Relaxed structures: R-3m RbHoO2(0001) on F-43m CdS(110)

12 cells of RbHoO2(0001) on 5 of CdS(110), with [11-20] along [1-11]; the film is strained by +0.2% and −1.8% in the plane and +0.4% along its normal. The learned potential PET-MAD placed the film on the substrate, for up to three pairs of terminations. DFT then relaxed up to 6 Å on each side of the interface, with the rest of the substrate held and the rest of the film rigid, and the same atoms of each slab alone.

The interface (55 Cd, 36 Ho, 72 O, 36 Rb and 55 S atoms), relaxed in r2SCAN+rVV10:
254
Lattice="-8.2902 5.862 0 -4.1451 -11.7241 0 0 0 57.6" pbc="T T F"
S -6.21 -10.134 7.268
S -10.355 -4.272 7.268
S -6.21 -4.272 7.268
S -2.065 -4.272 7.268
S -6.21 1.59 7.268
Cd -4.138 -11.281 7.917
Cd -8.283 -5.42 7.917
Cd -4.138 -5.42 7.917
Cd -8.283 0.443 7.917
Cd -4.138 0.443 7.917
Cd -6.213 -8.759 9.365
Cd -10.358 -2.898 9.365
Cd -6.213 -2.898 9.365
Cd -2.067 -2.898 9.365
Cd -6.213 2.964 9.365
S -8.285 -7.306 9.534
S -4.14 -7.306 9.534
S -8.285 -1.444 9.534
S -4.14 -1.444 9.534
S -8.285 4.418 9.534
S -6.214 -10.213 11.505
S -10.359 -4.351 11.505
S -6.214 -4.351 11.505
S -2.069 -4.351 11.505
S -6.214 1.511 11.505
Cd -4.142 -11.676 11.6
Cd -8.287 -5.814 11.6
Cd -4.142 -5.814 11.6
Cd -8.287 0.048 11.6
Cd -4.142 0.048 11.6
Cd -6.218 -8.793 13.61
S -8.29 -7.328 13.61
S -4.145 -7.328 13.61
Cd -10.363 -2.931 13.61
Cd -6.218 -2.931 13.61
Cd -2.072 -2.931 13.61
S -8.29 -1.466 13.61
S -4.145 -1.466 13.61
Cd -6.218 2.931 13.61
S -8.29 4.396 13.61
Cd -8.29 -5.862 15.682
Cd -4.145 -5.862 15.682
S -10.363 -4.396 15.682
S -6.218 -4.397 15.682
S -2.072 -4.396 15.682
Cd -8.29 0 15.682
Cd -4.145 0 15.682
Cd 0 0 15.682
S -6.218 1.466 15.682
S -2.072 1.465 15.682
Cd -6.218 -8.793 17.755
S -8.29 -7.328 17.755
S -4.145 -7.328 17.755
Cd -10.363 -2.931 17.755
Cd -6.218 -2.931 17.755
Cd -2.072 -2.931 17.755
S -8.29 -1.466 17.755
S -4.145 -1.466 17.755
Cd -6.218 2.931 17.755
S -8.29 4.396 17.755
Cd -8.29 -5.862 19.828
Cd -4.145 -5.862 19.828
S -10.363 -4.396 19.828
S -6.218 -4.397 19.828
S -2.072 -4.396 19.828
Cd -8.29 0 19.828
Cd -4.145 0 19.828
Cd 0 0 19.828
S -6.218 1.466 19.828
S -2.072 1.465 19.828
Cd -6.218 -8.793 21.9
S -8.29 -7.328 21.9
S -4.145 -7.328 21.9
Cd -10.363 -2.931 21.9
Cd -6.218 -2.931 21.9
Cd -2.072 -2.931 21.9
S -8.29 -1.466 21.9
S -4.145 -1.466 21.9
Cd -6.218 2.931 21.9
S -8.29 4.396 21.9
Cd -4.149 -11.66 23.884
Cd -8.306 -5.818 23.91
Cd -4.159 -5.81 23.895
Cd -8.292 0.057 23.891
Cd -4.161 0.058 23.895
S -6.229 -10.202 24.026
S -10.371 -4.333 24.037
S -6.231 -4.343 24.033
S -2.085 -4.349 24.016
S -6.226 1.534 24.043
S -4.176 -7.27 26.015
S -8.314 -1.427 26
S -4.172 -1.381 26.027
S -8.304 4.424 25.975
Cd -6.255 -8.719 26.106
S -8.312 -7.235 26.065
Cd -10.399 -2.87 26.143
Cd -6.224 -2.866 26.121
Cd -2.114 -2.852 26.084
Cd -6.215 2.988 26.159
Cd -4.18 -11.262 27.531
Cd -8.3 0.513 27.52
Cd -4.205 -5.38 27.601
Cd -8.294 -5.302 27.627
Cd -4.191 0.498 27.643
S -2.103 -4.224 28.225
S -6.232 -10.081 28.26
S -10.424 -4.234 28.307
S -6.223 -4.15 28.331
S -6.262 1.65 28.339
Rb -4.377 -10.177 31.277
Rb -7.254 -8.387 31.259
Rb -9.989 -6.373 31.284
Rb -3.756 -3.436 31.264
Rb -6.554 -1.537 31.261
Rb -9.236 0.532 31.303
O -2.974 -5.265 33.139
O -5.75 -3.316 33.139
O -8.505 -1.36 33.144
O -2.289 1.574 33.137
O -5.059 3.521 33.145
O -7.809 5.484 33.138
O -6.167 -6.848 33.222
O -8.933 -4.887 33.236
O -2.709 -1.958 33.234
O -5.479 -0.006 33.225
O -3.394 -8.784 33.258
O -8.234 1.961 33.257
Ho -4.996 -5.188 34.208
Ho -7.759 -3.233 34.222
Ho -10.517 -1.272 34.221
Ho -1.539 -0.298 34.202
Ho -4.306 1.65 34.218
Ho -7.066 3.61 34.227
Ho -5.328 -8.582 34.363
Ho -8.087 -6.633 34.355
Ho -10.85 -4.674 34.372
Ho -1.872 -3.694 34.371
Ho -4.635 -1.746 34.354
Ho -7.394 0.208 34.367
O -4.163 -6.93 35.428
O -6.921 -4.986 35.422
O -9.683 -3.026 35.435
O -3.469 -0.098 35.421
O -6.228 1.855 35.432
O -8.998 3.818 35.431
O -4.547 -10.411 35.482
O -7.309 -8.457 35.482
O -10.067 -6.501 35.488
O -3.858 -3.572 35.48
O -6.614 -1.619 35.484
O -9.378 0.339 35.488
Rb -3.381 -8.766 37.54
Rb -6.145 -6.812 37.54
Rb -3.036 -5.346 37.54
Rb -8.908 -4.858 37.54
Rb -5.799 -3.392 37.54
Rb -2.69 -1.927 37.54
Rb -8.563 -1.438 37.54
Rb -5.454 0.027 37.54
Rb -2.345 1.493 37.54
Rb -8.217 1.981 37.54
Rb -5.108 3.447 37.54
Rb -7.872 5.401 37.54
O -5.336 -8.599 39.643
O -8.099 -6.645 39.643
O -4.99 -5.179 39.643
O -10.863 -4.691 39.643
O -1.882 -3.714 39.643
O -7.754 -3.225 39.643
O -4.645 -1.76 39.643
O -10.517 -1.271 39.643
O -1.536 -0.294 39.643
O -7.408 0.194 39.643
O -4.3 1.66 39.643
O -7.063 3.614 39.643
Ho -4.532 -10.394 40.79
Ho -7.296 -8.44 40.79
Ho -4.187 -6.974 40.79
Ho -10.059 -6.486 40.79
Ho -6.95 -5.02 40.79
Ho -3.842 -3.555 40.79
Ho -9.714 -3.066 40.79
Ho -6.605 -1.601 40.79
Ho -3.496 -0.135 40.79
Ho -9.368 0.353 40.79
Ho -6.26 1.819 40.79
Ho -9.023 3.773 40.79
O -3.384 -8.769 41.938
O -6.148 -6.815 41.938
O -3.039 -5.35 41.938
O -8.911 -4.861 41.938
O -5.802 -3.396 41.938
O -2.693 -1.93 41.938
O -8.566 -1.442 41.938
O -5.457 0.024 41.938
O -2.348 1.489 41.938
O -8.22 1.978 41.938
O -5.111 3.443 41.938
O -7.875 5.397 41.938
Rb -5.339 -8.603 44.04
Rb -8.102 -6.649 44.04
Rb -4.993 -5.183 44.04
Rb -10.865 -4.695 44.04
Rb -1.884 -3.718 44.04
Rb -7.757 -3.229 44.04
Rb -4.648 -1.764 44.04
Rb -10.52 -1.275 44.04
Rb -1.539 -0.298 44.04
Rb -7.411 0.19 44.04
Rb -4.302 1.656 44.04
Rb -7.066 3.61 44.04
O -4.528 -10.382 46.092
O -7.291 -8.428 46.092
O -4.221 -7.017 46.144
O -10.054 -6.474 46.092
O -6.984 -5.063 46.144
O -3.837 -3.543 46.092
O -9.748 -3.109 46.144
O -0.766 -2.132 46.144
O -6.6 -1.589 46.092
O -3.53 -0.178 46.144
O -9.364 0.365 46.092
O -6.293 1.776 46.144
Ho -3.056 -5.373 47.227
Ho -5.82 -3.419 47.227
Ho -8.583 -1.465 47.227
Ho -2.365 1.466 47.227
Ho -5.129 3.42 47.227
Ho -7.892 5.374 47.227
Ho -3.387 -8.771 47.378
Ho -6.151 -6.817 47.378
Ho -8.914 -4.863 47.378
Ho -2.696 -1.932 47.378
Ho -5.46 0.022 47.378
Ho -8.223 1.976 47.378
O -4.982 -5.163 48.38
O -7.745 -3.209 48.38
O -10.508 -1.255 48.38
O -1.527 -0.278 48.38
O -4.291 1.676 48.38
O -7.054 3.63 48.38
O -5.399 -8.684 48.481
O -8.163 -6.73 48.481
O -10.926 -4.776 48.481
O -1.945 -3.799 48.481
O -4.708 -1.845 48.481
O -7.472 0.109 48.481
Rb -4.639 -10.542 50.324
Rb -7.403 -8.588 50.324
Rb -10.166 -6.634 50.324
Rb -3.948 -3.703 50.324
Rb -6.712 -1.749 50.324
Rb -9.475 0.205 50.324

The strained slab of R-3m RbHoO2(0001) alone (36 Ho, 72 O and 36 Rb atoms), relaxed in r2SCAN+rVV10:
144
Lattice="-8.2902 5.862 0 -4.1451 -11.7241 0 0 0 33.6" pbc="T T F"
Rb -4.441 -10.261 7.353
Rb -7.205 -8.307 7.353
Rb -9.968 -6.353 7.353
Rb -3.751 -3.422 7.353
Rb -6.514 -1.468 7.353
Rb -9.277 0.486 7.353
O -2.985 -5.269 9.121
O -5.748 -3.315 9.121
O -8.511 -1.361 9.121
O -2.294 1.571 9.121
O -5.057 3.525 9.121
O -7.821 5.479 9.121
O -3.408 -8.798 9.23
O -6.171 -6.844 9.23
O -8.935 -4.89 9.23
O -2.717 -1.959 9.23
O -5.48 -0.005 9.23
O -8.244 1.949 9.23
Ho -5.002 -5.191 10.228
Ho -7.766 -3.237 10.228
Ho -10.529 -1.283 10.228
Ho -1.548 -0.306 10.228
Ho -4.311 1.648 10.228
Ho -7.075 3.602 10.228
Ho -5.329 -8.584 10.384
Ho -8.093 -6.63 10.384
Ho -10.856 -4.676 10.384
Ho -1.875 -3.699 10.384
Ho -4.638 -1.745 10.384
Ho -7.402 0.209 10.384
O -4.165 -6.938 11.425
O -6.928 -4.984 11.425
O -9.692 -3.029 11.425
O -3.474 -0.098 11.425
O -6.237 1.856 11.425
O -9.001 3.81 11.425
O -4.553 -10.418 11.481
O -7.317 -8.464 11.481
O -10.08 -6.51 11.481
O -3.863 -3.579 11.481
O -6.626 -1.625 11.481
O -9.389 0.329 11.481
Rb -3.389 -8.772 13.552
Rb -6.153 -6.818 13.552
Rb -3.044 -5.352 13.552
Rb -8.916 -4.864 13.552
Rb -5.807 -3.398 13.552
Rb -2.698 -1.933 13.552
Rb -8.571 -1.444 13.552
Rb -5.462 0.021 13.552
Rb -2.353 1.487 13.552
Rb -8.225 1.975 13.552
Rb -5.116 3.441 13.552
Rb -7.88 5.395 13.552
O -5.344 -8.605 15.655
O -8.107 -6.651 15.655
O -4.998 -5.185 15.655
O -10.871 -4.697 15.655
O -1.89 -3.72 15.655
O -7.762 -3.231 15.655
O -4.653 -1.766 15.655
O -10.525 -1.277 15.655
O -1.544 -0.3 15.655
O -7.417 0.188 15.655
O -4.308 1.654 15.655
O -7.071 3.608 15.655
Ho -4.54 -10.4 16.802
Ho -7.304 -8.446 16.802
Ho -4.195 -6.98 16.802
Ho -10.067 -6.492 16.802
Ho -6.958 -5.026 16.802
Ho -3.85 -3.561 16.802
Ho -9.722 -3.072 16.802
Ho -0.741 -2.095 16.802
Ho -6.613 -1.607 16.802
Ho -3.504 -0.141 16.802
Ho -9.376 0.347 16.802
Ho -6.268 1.813 16.802
O -3.392 -8.775 17.95
O -6.156 -6.821 17.95
O -3.047 -5.356 17.95
O -8.919 -4.867 17.95
O -5.81 -3.402 17.95
O -2.701 -1.936 17.95
O -8.573 -1.448 17.95
O -5.465 0.018 17.95
O -2.356 1.483 17.95
O -8.228 1.972 17.95
O -5.119 3.437 17.95
O -7.883 5.391 17.95
Rb -5.347 -8.609 20.053
Rb -8.11 -6.655 20.053
Rb -5.001 -5.189 20.053
Rb -10.873 -4.701 20.053
Rb -1.892 -3.724 20.053
Rb -7.765 -3.235 20.053
Rb -4.656 -1.77 20.053
Rb -10.528 -1.281 20.053
Rb -1.547 -0.304 20.053
Rb -7.419 0.184 20.053
Rb -4.31 1.65 20.053
Rb -7.074 3.604 20.053
O -4.536 -10.388 22.104
O -7.299 -8.434 22.104
O -10.062 -6.48 22.104
O -3.845 -3.549 22.104
O -6.608 -1.595 22.104
O -9.372 0.359 22.104
O -4.229 -7.023 22.156
O -6.992 -5.069 22.156
O -9.755 -3.115 22.156
O -0.774 -2.138 22.156
O -3.538 -0.184 22.156
O -6.301 1.77 22.156
Ho -3.064 -5.379 23.239
Ho -5.828 -3.425 23.239
Ho -8.591 -1.471 23.239
Ho -2.373 1.46 23.239
Ho -5.137 3.414 23.239
Ho -7.9 5.368 23.239
Ho -3.395 -8.777 23.39
Ho -6.159 -6.823 23.39
Ho -8.922 -4.869 23.39
Ho -2.704 -1.938 23.39
Ho -5.468 0.016 23.39
Ho -8.231 1.97 23.39
O -4.99 -5.169 24.392
O -7.753 -3.215 24.392
O -10.516 -1.261 24.392
O -1.535 -0.284 24.392
O -4.299 1.67 24.392
O -7.062 3.624 24.392
O -5.407 -8.69 24.494
O -8.171 -6.736 24.494
O -10.934 -4.782 24.494
O -1.953 -3.805 24.494
O -4.716 -1.851 24.494
O -7.48 0.103 24.494
Rb -4.647 -10.548 26.336
Rb -7.411 -8.594 26.336
Rb -10.174 -6.64 26.336
Rb -3.956 -3.709 26.336
Rb -6.72 -1.755 26.336
Rb -9.483 0.199 26.336
